Relaxed point defects in Al2GeMgN4 (Pmn21)

Each is one defect in a periodic cell, named by the atoms that it adds and removes. Nearby atoms may have rearranged, and its site needn't be the most stable one. Unless it was free, the lattice is the bulk crystal's, which may come from another functional.

Al in place of one N atom (Al17Ge8Mg8N31, charge -2), loosely relaxed in r2SCAN+rVV10:
64
Lattice="6.3817 5.4366 -5.0698 6.3817 -5.4366 -5.0698 -6.3817 5.4366 -5.0698" pbc="T T T"
N 6.381 4.267 -13.456
Al 4.829 3.612 -12.618
Al 7.934 3.612 -12.617
Ge 3.254 6.416 -12.615
N 3.187 1.003 -10.775
N 9.576 1.003 -10.775
N 4.862 3.377 -10.766
N 7.9 3.377 -10.765
N 1.501 3.659 -10.769
N 3.068 6.548 -10.756
N 1.511 8.999 -10.802
N 6.381 0.8 -10.548
Al 1.649 1.88 -10.244
Mg 3.293 4.569 -10.185
Al 4.774 1.703 -10.083
Al 7.988 1.702 -10.082
Ge 6.38 4.309 -10.071
Ge 0 4.51 -10.085
Al 1.526 7.268 -10.103
N -1.788 1.951 -8.391
N 1.787 1.951 -8.391
Mg -0.001 0.91 -8.267
N 6.381 -1.087 -8.225
N 4.665 1.795 -8.22
N 8.097 1.796 -8.219
N -0.001 4.384 -8.208
N -1.667 7.281 -8.237
N 1.666 7.282 -8.237
N 6.381 4.233 -8.14
N 3.203 4.569 -8.091
N 3.138 -0.848 -8.007
N 9.625 -0.848 -8.008
Al 8.01 -1.755 -7.551
Mg 6.381 0.897 -7.613
Al -1.614 3.621 -7.587
Al 1.613 3.621 -7.587
Al 4.753 3.563 -7.6
Al 8.009 3.564 -7.6
Mg 0 6.341 -7.553
Ge -3.141 6.37 -7.563
Ge 3.14 6.37 -7.563
Al 4.752 -1.756 -7.55
Ge 3.127 0.98 -7.545
Al -0.001 0.879 -5.869
N 4.879 -1.778 -5.698
N 3.314 1.112 -5.686
N 4.87 3.562 -5.733
N -1.58 3.682 -5.692
N 1.58 3.682 -5.692
N 6.382 -4.535 -5.504
N 6.382 0.873 -5.521
Al 4.732 -3.557 -5.174
Ge 6.381 4.449 -5.171
Mg 3.087 -0.868 -5.115
Al 4.856 1.831 -5.033
Al -1.793 1.935 -4.951
Al 1.793 1.935 -4.95
Ge 0 4.421 -5.037
Mg -3.262 4.556 -5.024
Mg 3.261 4.556 -5.025
N -1.804 1.936 -3.058
N 1.803 1.936 -3.057
N 3.178 -0.867 -3.021
Mg 0 0.901 -2.89

Al in place of one N atom (Al17Ge8Mg8N31, charge -4), loosely relaxed in r2SCAN+rVV10:
64
Lattice="6.3817 5.4366 -5.0698 6.3817 -5.4366 -5.0698 -6.3817 5.4366 -5.0698" pbc="T T T"
N 6.294 4.273 -13.425
Al 4.599 3.532 -12.862
Al 7.888 3.677 -12.535
Ge 3.523 6.245 -12.519
Al 5.408 5.135 -11.135
N 4.573 3.447 -11.025
N 3.163 1.005 -10.795
N 9.612 0.975 -10.783
N 1.435 3.633 -10.821
N 8.094 3.378 -10.716
N 1.52 9.01 -10.713
N 3.068 6.565 -10.612
N 6.394 0.869 -10.545
Al 4.761 1.85 -10.185
Al 1.6 1.857 -10.247
Mg 3.106 4.546 -10.108
Al 8.073 1.729 -10.008
Al 1.518 7.294 -10.045
Ge 7.077 4.83 -9.823
N -1.677 2.022 -8.405
N 1.761 1.965 -8.398
N 9.449 -0.926 -8.264
N 4.68 1.862 -8.3
N -1.736 7.188 -8.332
N 6.323 -1.042 -8.249
N 0.014 4.444 -8.241
N 1.626 7.329 -8.176
N 3.123 -0.822 -8.059
N 8.243 1.745 -8.14
N 6.487 4.249 -7.975
N 3.188 4.578 -8.038
Mg 0.035 0.981 -7.904
Mg 6.435 0.948 -7.668
Al 7.943 -1.779 -7.635
Al 4.717 -1.741 -7.58
Ge 3.152 1.003 -7.618
Al -1.583 3.644 -7.587
Al 1.584 3.636 -7.603
Al 4.816 3.608 -7.631
Mg -0.036 6.387 -7.553
Ge 3.136 6.424 -7.57
Al 8.084 3.494 -7.505
N 3.22 1.145 -5.776
N 1.446 3.565 -5.752
N 4.885 -1.774 -5.734
N -1.544 3.627 -5.703
N 4.867 3.559 -5.746
N 6.376 -4.541 -5.554
N 6.361 0.902 -5.557
Mg 3.152 4.472 -5.193
Al 4.764 -3.563 -5.146
Ge 6.361 -0.902 -5.054
Mg 3.207 -0.834 -5.064
Al 1.416 1.675 -5.129
Al 4.78 1.819 -5.113
Mg -3.218 4.533 -5.052
Ge -0.02 4.463 -5.056
Ge 6.368 4.474 -5.148
Al -1.586 1.831 -4.973
N -1.778 1.946 -3.061
N 1.687 1.911 -3.127
N 3.215 -0.884 -2.956
Mg -0.036 0.884 -2.659
Ge 3.136 0.934 -2.534

Al in place of one N atom (Al17Ge8Mg8N31, charge +3, atomic moments summing to 0.5 μB), loosely relaxed in r2SCAN+rVV10:
64
Lattice="6.3817 5.4366 -5.0698 6.3817 -5.4366 -5.0698 -6.3817 5.4366 -5.0698" pbc="T T T"
N 6.385 4.384 -13.312
Al 4.795 3.639 -12.654
Al 7.977 3.579 -12.662
Ge 3.206 6.456 -12.684
Al 1.377 1.711 -11.079
N 9.562 1.026 -10.796
N 4.862 3.547 -10.766
N 7.859 3.546 -10.785
N 3.188 6.637 -10.826
N 1.473 9.031 -10.768
N 3.128 1.135 -10.686
N 1.592 3.535 -10.679
N 6.406 0.835 -10.58
Mg 3.273 4.753 -10.355
Al 4.878 1.766 -10.187
Al 7.982 1.8 -10.126
Ge 6.384 4.428 -10.121
Ge 0.014 4.472 -10.065
Al 1.568 7.276 -10.136
Ge -0.023 9.884 -10.119
Al 2.739 2.581 -9.166
N -1.645 1.861 -8.251
N 4.394 1.885 -8.313
N 8.067 1.851 -8.254
N 6.346 4.247 -8.256
N 1.675 7.265 -8.26
N 6.38 -1.045 -8.181
N -0.036 4.414 -8.192
N -1.706 7.311 -8.209
N 3.151 4.488 -8.145
N 3.22 -0.976 -8.001
N 9.598 -0.831 -8.005
Al 8.01 -1.696 -7.599
Mg 0.08 0.91 -7.602
Mg 6.295 0.944 -7.63
Al -1.605 3.612 -7.56
Al 7.966 3.592 -7.566
Ge -3.116 6.341 -7.595
Mg -0.005 6.37 -7.616
Ge 3.163 6.4 -7.604
Al 4.8 -1.854 -7.546
Al 4.757 3.591 -7.542
Ge 2.938 0.777 -7.412
Al 1.507 3.794 -7.413
N 6.267 -4.656 -5.659
N 4.957 -1.898 -5.678
N 4.87 3.522 -5.69
N -1.488 3.624 -5.685
N 1.495 3.55 -5.586
N 6.382 0.84 -5.528
N 3.178 1.004 -5.545
N -0.005 0.858 -5.43
Al 4.787 -3.65 -5.066
Mg 3.207 -0.993 -5.058
Al -1.605 1.876 -5.063
Al 4.795 1.775 -5.028
Mg -3.218 4.527 -5.015
Ge -0.02 4.477 -4.978
Mg 3.222 4.528 -5.032
Al 1.58 1.783 -4.941
N -1.749 1.86 -3.199
N 3.18 -0.886 -2.947
N 1.641 1.838 -2.925
Mg -0.174 0.756 -2.767

Al in place of one N atom (Al17Ge8Mg8N31, charge +1, atomic moments summing to 0.4 μB), loosely relaxed in r2SCAN+rVV10:
64
Lattice="6.3817 5.4366 -5.0698 6.3817 -5.4366 -5.0698 -6.3817 5.4366 -5.0698" pbc="T T T"
N 6.392 4.409 -13.331
Al 7.969 3.58 -12.672
Al 4.786 3.677 -12.67
Ge 3.225 6.415 -12.668
Al 1.357 1.808 -11.01
N 1.497 3.677 -10.884
N 3.148 1.106 -10.76
N 9.552 1.115 -10.766
N 4.86 3.601 -10.789
N 7.854 3.564 -10.79
N 3.195 6.531 -10.8
N 1.486 9.026 -10.762
N 6.369 0.883 -10.569
Al 4.808 1.834 -10.18
Al 7.959 1.822 -10.103
Ge 0.02 4.505 -10.1
Ge 6.375 4.451 -10.138
Mg 3.181 4.6 -10.149
Al 1.584 7.258 -10.144
Al 2.473 1.999 -8.907
N 4.377 1.852 -8.292
N 6.345 4.225 -8.272
N 1.68 7.283 -8.266
N 6.371 -1.012 -8.238
N 8.083 1.847 -8.23
N -1.628 1.856 -8.237
N -0.026 4.456 -8.213
N -1.683 7.342 -8.198
N 9.614 -0.823 -8.123
N 3.264 -1.067 -7.972
N 3.204 4.665 -8.018
Al 8.009 -1.654 -7.673
Mg 0.172 0.96 -7.644
Mg 6.275 0.959 -7.647
Al -1.578 3.619 -7.574
Al 4.704 3.596 -7.572
Al 7.968 3.589 -7.558
Ge -3.116 6.351 -7.617
Mg 0.004 6.39 -7.598
Ge 3.197 6.475 -7.575
Al 4.858 -1.872 -7.547
Al 1.581 3.777 -7.516
Ge 2.965 0.614 -7.221
N 6.22 -4.663 -5.761
N 4.953 -1.89 -5.672
N 4.877 3.517 -5.711
N -1.497 3.609 -5.706
N 1.49 3.581 -5.627
N 6.373 0.88 -5.542
N 0.02 0.876 -5.44
N 3.217 0.946 -5.397
Al 4.801 -3.641 -5.055
Al -1.605 1.85 -5.08
Ge 6.36 4.469 -5.077
Mg 3.223 4.57 -5.134
Mg 3.214 -1.062 -4.989
Al 4.82 1.799 -4.997
Mg -3.209 4.539 -5.007
Ge -0.028 4.497 -5.025
Al 1.595 1.818 -4.947
N -1.705 1.878 -3.22
N 1.653 1.858 -2.952
N 3.184 -0.904 -2.935
Mg -0.142 0.75 -2.787

Al in place of one N atom (Al17Ge8Mg8N31, charge +5, atomic moments summing to 0.5 μB), loosely relaxed in r2SCAN+rVV10:
64
Lattice="6.3817 5.4366 -5.0698 6.3817 -5.4366 -5.0698 -6.3817 5.4366 -5.0698" pbc="T T T"
N 6.346 4.375 -13.276
Al 4.772 3.592 -12.632
Al 7.931 3.582 -12.642
Al 1.412 1.677 -10.986
N 3.169 6.75 -10.862
N 9.562 1.003 -10.81
N 7.798 3.546 -10.779
N 1.438 9.05 -10.76
N 3.173 1.126 -10.676
N 4.745 3.484 -10.678
Mg 3.209 4.86 -10.692
N 6.472 0.773 -10.646
N 1.618 3.507 -10.642
Al 4.958 1.636 -10.237
Al 7.981 1.795 -10.156
Ge 0.016 4.444 -10.065
Ge 6.331 4.413 -10.078
Al 1.552 7.306 -10.125
Ge -0.043 9.892 -10.089
Al 3.121 2.877 -9.439
N -1.68 1.879 -8.283
N 4.469 1.897 -8.331
N 8.031 1.88 -8.288
N 1.672 7.273 -8.256
N 6.362 -1.049 -8.176
N 0.02 4.31 -8.197
N 6.33 4.283 -8.227
N 3.151 4.412 -8.167
N -1.71 7.28 -8.198
N 3.152 -0.909 -8.017
N 9.571 -0.815 -7.903
Ge 9.551 1.091 -7.652
Mg 0.006 6.317 -7.677
Al 4.775 -1.844 -7.55
Al 7.976 -1.749 -7.603
Mg -0.098 0.856 -7.55
Mg 6.359 0.926 -7.591
Al -1.604 3.604 -7.552
Al 7.95 3.611 -7.56
Ge -3.126 6.323 -7.578
Ge 3.149 6.396 -7.614
Al 4.789 3.608 -7.479
Ge 3.184 0.82 -7.432
Al 1.554 3.857 -7.342
N 4.939 -1.883 -5.691
N -1.478 3.629 -5.678
N 6.273 -4.646 -5.607
N 3.159 1.009 -5.596
N 1.52 3.516 -5.552
N 4.848 3.523 -5.645
N 6.382 0.824 -5.494
N -0.04 0.835 -5.438
Al 4.777 -3.641 -5.085
Mg 3.171 -1.009 -5.05
Al -1.617 1.889 -5.051
Al 4.796 1.774 -5.007
Ge -0.004 4.447 -4.973
Mg -3.232 4.506 -5.048
Mg 3.222 4.533 -4.958
Al 1.554 1.75 -4.927
N -1.768 1.864 -3.192
N 3.183 -0.893 -2.944
N 1.641 1.813 -2.915
Mg -0.178 0.786 -2.707

Al in place of one N atom (Al17Ge8Mg8N31, charge -1, atomic moments summing to 0.4 μB), loosely relaxed in r2SCAN+rVV10:
64
Lattice="6.3817 5.4366 -5.0698 6.3817 -5.4366 -5.0698 -6.3817 5.4366 -5.0698" pbc="T T T"
N 6.381 4.313 -13.383
Al 4.808 3.593 -12.625
Al 7.954 3.593 -12.625
Ge 3.214 6.407 -12.629
N 3.178 1.018 -10.782
N 9.585 1.018 -10.782
N 4.857 3.385 -10.775
N 7.906 3.385 -10.775
N 1.502 3.643 -10.771
N 3.05 6.537 -10.774
N 1.496 9.003 -10.788
N 6.381 0.806 -10.562
Al 1.653 1.882 -10.214
Mg 3.28 4.563 -10.187
Al 4.777 1.706 -10.098
Al 7.986 1.706 -10.098
Ge 6.381 4.273 -10.08
Ge 0 4.5 -10.092
Al 1.517 7.259 -10.109
Mg 0 0.934 -8.28
N -1.775 1.926 -8.341
N 1.775 1.927 -8.342
N 6.381 -1.09 -8.23
N 4.679 1.81 -8.233
N 8.083 1.81 -8.233
N 6.381 4.27 -8.16
N 0 4.37 -8.216
N -1.676 7.275 -8.244
N 1.675 7.276 -8.244
N 3.209 4.566 -8.09
N 3.147 -0.855 -8.016
N 9.615 -0.856 -8.016
Al 4.759 -1.77 -7.559
Al 8.003 -1.771 -7.559
Mg 6.381 0.889 -7.619
Ge 3.166 0.971 -7.559
Al -1.62 3.63 -7.587
Al 1.619 3.631 -7.587
Al 4.763 3.573 -7.595
Al 7.999 3.573 -7.595
Mg 0 6.331 -7.568
Ge -3.156 6.368 -7.573
Ge 3.155 6.368 -7.573
Al -0.001 0.894 -5.814
N 4.879 -1.794 -5.7
N 3.332 1.101 -5.704
N 4.885 3.566 -5.718
N -1.583 3.696 -5.696
N 1.582 3.696 -5.696
N 6.382 -4.533 -5.476
N 6.382 0.862 -5.526
Al 4.728 -3.554 -5.144
Mg 3.1 -0.873 -5.117
Ge 6.381 4.453 -5.125
Al 4.864 1.822 -5.039
Al -1.847 1.96 -4.985
Al 1.846 1.96 -4.986
Ge -0.001 4.434 -5.039
Mg -3.266 4.569 -5.034
Mg 3.265 4.569 -5.034
N -1.779 1.918 -3.098
N 1.777 1.917 -3.099
N 3.171 -0.87 -3.02
Mg -0.001 0.903 -2.754

Al in place of one N atom (Al17Ge8Mg8N31, charge -3, atomic moments summing to 0.4 μB), loosely relaxed in r2SCAN+rVV10:
64
Lattice="6.3817 5.4366 -5.0698 6.3817 -5.4366 -5.0698 -6.3817 5.4366 -5.0698" pbc="T T T"
N 6.337 4.273 -13.391
Al 4.613 3.543 -12.849
Al 7.935 3.616 -12.584
Ge 3.485 6.268 -12.566
Al 5.312 5.142 -11.111
N 4.529 3.461 -11.004
N 3.162 1.008 -10.775
N 9.6 0.984 -10.789
N 8.069 3.4 -10.754
N 1.414 3.605 -10.81
N 1.526 8.991 -10.733
N 6.391 0.878 -10.555
N 3.121 6.51 -10.639
Al 1.594 1.841 -10.213
Al 4.762 1.856 -10.181
Mg 3.048 4.504 -10.074
Al 1.55 7.26 -10.083
Al 8.057 1.749 -10.03
Ge 7.066 4.85 -9.861
N -1.711 2.036 -8.411
N 6.33 -1.044 -8.252
N 9.454 -0.911 -8.261
N 1.724 1.922 -8.345
N 4.687 1.872 -8.296
N -1.723 7.203 -8.323
N 8.223 1.768 -8.156
N 0.012 4.432 -8.239
N 1.652 7.293 -8.214
N 3.135 -0.826 -8.061
N 6.486 4.307 -8.031
N 3.189 4.557 -8.023
Mg -0.038 0.958 -7.939
Mg 6.431 0.939 -7.671
Al 7.949 -1.772 -7.62
Al 4.727 -1.75 -7.585
Ge 3.172 1.002 -7.618
Al 1.575 3.618 -7.586
Al 4.829 3.618 -7.629
Al -1.596 3.659 -7.595
Mg -0.023 6.38 -7.568
Ge 3.151 6.404 -7.575
Al 8.074 3.522 -7.529
N 3.219 1.15 -5.773
N 4.878 -1.781 -5.74
N -1.544 3.649 -5.713
N 1.448 3.556 -5.734
N 4.895 3.561 -5.74
N 6.37 0.888 -5.562
N 6.371 -4.553 -5.52
Al 4.751 -3.561 -5.151
Mg 3.163 4.477 -5.199
Ge 6.349 -0.914 -5.05
Mg 3.205 -0.836 -5.078
Al 4.793 1.815 -5.11
Mg -3.22 4.536 -5.056
Ge -0.02 4.476 -5.056
Ge 6.39 4.461 -5.12
Al 1.481 1.724 -5.038
Al -1.561 1.882 -4.981
N -1.764 1.929 -3.075
N 1.707 1.916 -3.104
N 3.206 -0.865 -2.97
Mg -0.02 0.913 -2.608
Ge 3.157 0.941 -2.512

Ge in place of one N atom (Al16Ge9Mg8N31, charge +3), loosely relaxed in r2SCAN+rVV10:
64
Lattice="6.3817 5.4366 -5.0698 6.3817 -5.4366 -5.0698 -6.3817 5.4366 -5.0698" pbc="T T T"
N 6.393 4.383 -13.313
Al 7.961 3.552 -12.658
Al 4.774 3.662 -12.66
Ge 3.213 6.418 -12.662
Al 1.384 1.865 -11.119
N 1.469 3.691 -10.909
N 9.568 1.102 -10.768
N 4.86 3.587 -10.779
N 7.856 3.561 -10.783
N 3.189 6.522 -10.796
N 1.482 9.015 -10.758
N 3.091 1.107 -10.661
N 6.364 0.87 -10.584
Al 4.818 1.831 -10.179
Mg 3.177 4.587 -10.168
Al 7.967 1.814 -10.112
Ge 6.375 4.436 -10.125
Ge -0.004 4.514 -10.133
Al 1.582 7.25 -10.139
Ge 0.002 9.908 -10.122
Ge 2.474 2.068 -8.875
N 6.366 -1.019 -8.265
N 4.417 1.863 -8.254
N 6.358 4.241 -8.258
N 1.677 7.259 -8.259
N 8.085 1.85 -8.24
N -1.645 1.861 -8.236
N -0.008 4.416 -8.242
N -1.719 7.32 -8.192
N 9.616 -0.821 -8.118
N 3.246 -1.078 -8.011
N 3.226 4.653 -8.024
Al 8.007 -1.621 -7.694
Al 4.855 -1.884 -7.56
Mg 0.008 0.865 -7.56
Mg 6.331 0.944 -7.637
Al -1.574 3.607 -7.572
Ge -3.142 6.342 -7.637
Mg -0.019 6.388 -7.618
Ge 3.2 6.479 -7.567
Al 4.746 3.628 -7.543
Al 7.966 3.579 -7.549
Al 1.59 3.952 -7.497
Ge 3.134 0.591 -7.292
N 4.926 -1.875 -5.685
N 4.889 3.549 -5.691
N -1.493 3.588 -5.712
N 1.497 3.555 -5.683
N 6.32 -4.605 -5.636
N 6.356 0.888 -5.538
N 3.192 0.973 -5.483
N 0.016 0.861 -5.447
Al -1.614 1.834 -5.072
Mg 3.231 4.572 -5.112
Al 4.802 -3.626 -5.047
Mg 3.195 -1.049 -4.988
Al 1.575 1.809 -4.967
Al 4.81 1.816 -5.011
Mg -3.208 4.494 -5.041
Ge -0.038 4.486 -5.046
N -1.699 1.86 -3.208
N 1.649 1.863 -2.965
N 3.187 -0.892 -2.916
Mg -0.145 0.746 -2.752

Ge in place of one N atom (Al16Ge9Mg8N31, charge +5), loosely relaxed in r2SCAN+rVV10:
64
Lattice="6.3817 5.4366 -5.0698 6.3817 -5.4366 -5.0698 -6.3817 5.4366 -5.0698" pbc="T T T"
N 6.312 4.345 -13.374
Al 7.916 3.589 -12.722
Al 4.741 3.63 -12.639
N 7.852 3.623 -10.854
N 3.139 1.07 -10.783
N 9.535 1.138 -10.805
N 1.46 3.577 -10.784
N 4.868 3.588 -10.76
N 3.151 6.542 -10.781
N 1.383 9.017 -10.831
N 6.352 0.887 -10.587
Al 1.533 1.801 -10.178
Al 4.735 1.83 -10.162
Al 7.946 1.89 -10.154
Ge 6.376 4.515 -10.211
Mg 3.166 4.559 -10.22
Al 1.568 7.28 -10.146
N -1.741 1.878 -8.282
N 1.649 1.928 -8.254
N 8.061 1.888 -8.278
N 6.453 4.464 -8.336
N -1.748 7.303 -8.251
N 1.657 7.251 -8.276
N 6.353 -1.07 -8.249
N 3.138 -0.926 -8.156
N 4.591 1.898 -8.249
N 9.537 -0.846 -7.981
N 3.11 4.478 -8.021
Ge 1.198 3.774 -7.871
Al 4.944 3.687 -7.821
Al 4.727 -1.857 -7.669
Ge 3.148 0.831 -7.745
Mg -0.07 0.878 -7.679
Mg 6.355 0.948 -7.719
Al 7.971 -1.817 -7.623
Ge 9.518 0.986 -7.564
Al 7.957 3.637 -7.631
Ge 3.143 6.398 -7.58
Mg -0.045 6.484 -7.57
Al -1.84 3.528 -7.531
Al 3.089 3.008 -6.593
N 4.82 -1.812 -5.75
N 3.123 1.234 -5.835
N 1.509 3.603 -5.784
N 4.732 3.585 -5.824
N -1.473 3.59 -5.735
N -0.064 0.883 -5.602
N 6.316 -4.551 -5.536
N 6.345 0.891 -5.547
Ge 6.339 -0.912 -5.415
Mg -3.259 4.517 -5.174
Al 4.749 -3.576 -5.087
Mg 3.129 -0.843 -5.131
Al -1.625 1.803 -5.072
Ge 6.312 4.506 -5.093
Al 1.437 1.778 -5.027
Al 4.799 1.816 -5.021
Ge -0.034 4.528 -5.047
Mg 3.182 4.793 -4.882
N -1.749 1.822 -3.199
N 1.668 1.882 -3.196
N 3.171 -0.826 -3.03
Mg -0.03 0.942 -2.552
Ge 3.144 0.98 -2.515

Ge in place of one N atom (Al16Ge9Mg8N31, charge -1), loosely relaxed in r2SCAN+rVV10:
64
Lattice="6.3817 5.4366 -5.0698 6.3817 -5.4366 -5.0698 -6.3817 5.4366 -5.0698" pbc="T T T"
N 6.381 4.314 -13.415
Al 4.811 3.626 -12.643
Al 7.952 3.626 -12.643
Ge 3.222 6.437 -12.641
N 3.184 1.05 -10.784
N 9.579 1.051 -10.784
N 4.864 3.445 -10.78
N 7.899 3.446 -10.78
N 1.496 3.662 -10.778
N 3.087 6.559 -10.776
N 1.503 9.025 -10.802
N 6.382 0.847 -10.575
Al 1.635 1.894 -10.214
Mg 3.256 4.579 -10.188
Al 4.777 1.751 -10.106
Al 7.986 1.751 -10.106
Ge 6.381 4.307 -10.082
Ge 0 4.525 -10.098
Al 1.533 7.283 -10.119
N -1.774 1.952 -8.355
N 1.773 1.953 -8.355
N -1.678 7.304 -8.251
N 1.678 7.304 -8.251
N 6.382 -1.058 -8.241
Mg 0 0.934 -8.159
N 4.679 1.839 -8.239
N 8.084 1.839 -8.239
N 6.381 4.295 -8.175
N 0 4.399 -8.222
N 3.207 4.595 -8.093
N 3.15 -0.828 -8.025
N 9.612 -0.828 -8.026
Al 4.76 -1.744 -7.564
Al 8.003 -1.745 -7.564
Mg 6.381 0.919 -7.624
Ge 3.159 1 -7.571
Al -1.616 3.65 -7.598
Al 1.615 3.65 -7.598
Al 4.761 3.601 -7.601
Al 8.002 3.601 -7.601
Ge -3.154 6.398 -7.574
Mg 0 6.36 -7.588
Ge 3.154 6.398 -7.574
Ge -0.001 0.928 -5.772
N 4.885 -1.775 -5.708
N 3.295 1.122 -5.706
N 4.879 3.588 -5.732
N -1.569 3.704 -5.704
N 1.569 3.704 -5.704
N 6.382 -4.522 -5.499
N 6.382 0.89 -5.532
Al 4.746 -3.543 -5.144
Mg 3.125 -0.857 -5.118
Ge 0 4.472 -5.05
Ge 6.381 4.475 -5.135
Al 4.848 1.846 -5.049
Al -1.814 1.984 -4.976
Al 1.813 1.984 -4.975
Mg -3.256 4.591 -5.048
Mg 3.256 4.592 -5.048
N -1.782 1.946 -3.097
N 1.782 1.945 -3.097
N 3.174 -0.842 -3.024
Mg 0 0.933 -2.773

Ge in place of one N atom (Al16Ge9Mg8N31, charge -3), loosely relaxed in r2SCAN+rVV10:
64
Lattice="6.3817 5.4366 -5.0698 6.3817 -5.4366 -5.0698 -6.3817 5.4366 -5.0698" pbc="T T T"
N 6.381 4.316 -13.561
Al 4.818 3.633 -12.794
Al 7.944 3.632 -12.794
Ge 3.213 6.45 -12.644
N 4.766 3.397 -10.988
N 7.997 3.397 -10.988
N 3.172 1.045 -10.77
N 9.591 1.044 -10.77
N 1.516 3.682 -10.77
N 3.109 6.52 -10.784
N 1.609 8.967 -10.718
N 6.382 0.824 -10.574
Al 1.63 1.911 -10.175
Mg 3.321 4.568 -10.204
Al 4.788 1.806 -10.119
Al 7.975 1.806 -10.119
Ge 0 4.533 -10.112
Al 1.554 7.248 -10.129
Ge 6.381 3.948 -10.023
N -1.763 1.961 -8.314
N 1.762 1.961 -8.313
N -1.674 7.249 -8.28
N 1.673 7.249 -8.28
N 6.381 -1.05 -8.233
N 4.671 1.89 -8.24
N 8.092 1.89 -8.238
N -0.001 4.41 -8.233
N 3.179 -0.792 -8.083
N 9.583 -0.792 -8.085
Mg -0.001 0.89 -8.125
N 3.219 4.604 -8.093
Mg 6.381 0.959 -7.672
Al 4.739 -1.716 -7.559
Al 8.023 -1.716 -7.56
Ge 3.169 1.013 -7.575
Al -1.623 3.665 -7.607
Al 1.622 3.665 -7.607
Ge -3.161 6.413 -7.567
Mg 0 6.372 -7.574
Ge 3.16 6.413 -7.566
Al 4.801 3.651 -7.543
Al 7.962 3.651 -7.543
N 6.382 4.57 -7.394
N 4.866 -1.754 -5.7
Ge -0.001 0.678 -5.65
N 3.273 1.084 -5.714
N -1.542 3.663 -5.72
N 1.541 3.663 -5.72
N 6.382 0.886 -5.575
N 4.774 3.53 -5.649
N 6.382 -4.394 -5.401
Ge 6.382 4.511 -5.397
Al 4.751 -3.525 -5.105
Mg 3.06 -0.868 -5.135
Al 4.827 1.811 -5.059
Ge 0 4.459 -5.05
Mg -3.212 4.585 -5.064
Mg 3.212 4.585 -5.065
Al -1.773 1.935 -4.998
Al 1.773 1.935 -4.998
N -1.807 1.994 -3.111
N 1.806 1.993 -3.111
N 3.161 -0.832 -3.024
Mg 0 1.052 -2.731

Ge in place of one N atom (Al16Ge9Mg8N31, charge +2, atomic moments summing to 0.6 μB), loosely relaxed in r2SCAN+rVV10:
64
Lattice="6.3817 5.4366 -5.0698 6.3817 -5.4366 -5.0698 -6.3817 5.4366 -5.0698" pbc="T T T"
N 6.381 4.319 -13.31
Al 7.99 3.575 -12.65
Ge 3.179 6.377 -12.655
Al 4.772 3.575 -12.65
N 3.162 1.065 -10.8
N 9.601 1.065 -10.801
N 4.847 3.453 -10.787
N 7.917 3.452 -10.788
N 1.49 3.603 -10.776
N 3.113 6.497 -10.788
N 1.493 8.988 -10.785
N 6.381 0.85 -10.593
Al 1.638 1.873 -10.161
Mg 3.221 4.528 -10.17
Al 4.773 1.737 -10.126
Al 7.99 1.736 -10.126
Ge 6.382 4.192 -10.088
Ge -0.001 4.486 -10.105
Al 1.527 7.228 -10.129
Mg -0.001 0.898 -8.282
N 4.676 1.827 -8.255
N 8.086 1.827 -8.255
N -1.713 7.27 -8.266
N 1.711 7.27 -8.266
N 6.381 -1.076 -8.24
N -1.736 1.881 -8.247
N 1.735 1.881 -8.246
N 6.381 4.324 -8.203
N -0.001 4.363 -8.234
N 3.209 4.556 -8.084
N 3.174 -0.88 -8.047
N 9.588 -0.88 -8.047
Al 4.787 -1.786 -7.57
Al 7.976 -1.786 -7.57
Ge 3.202 0.94 -7.586
Mg 6.381 0.896 -7.638
Al -1.613 3.646 -7.596
Al 1.612 3.646 -7.596
Al 4.761 3.579 -7.599
Al 8.001 3.578 -7.599
Mg -0.001 6.333 -7.609
Ge -3.178 6.354 -7.591
Ge 3.177 6.353 -7.591
N 4.891 -1.834 -5.707
N 3.268 1.059 -5.718
N 4.888 3.552 -5.715
N -1.562 3.715 -5.71
N 1.561 3.714 -5.71
Ge 0 0.952 -5.632
N 6.381 0.846 -5.546
N 6.381 -4.565 -5.424
Al 4.743 -3.563 -5.091
Mg 3.16 -0.909 -5.1
Al 4.854 1.791 -5.059
Ge 6.381 4.416 -5.08
Mg -3.274 4.614 -5.07
Mg 3.273 4.614 -5.069
Al -1.974 2.099 -4.976
Al 1.974 2.099 -4.975
Ge -0.001 4.495 -5.035
N -1.703 1.866 -3.166
N 1.701 1.866 -3.166
N 3.172 -0.88 -3.014
Mg -0.001 0.885 -2.507
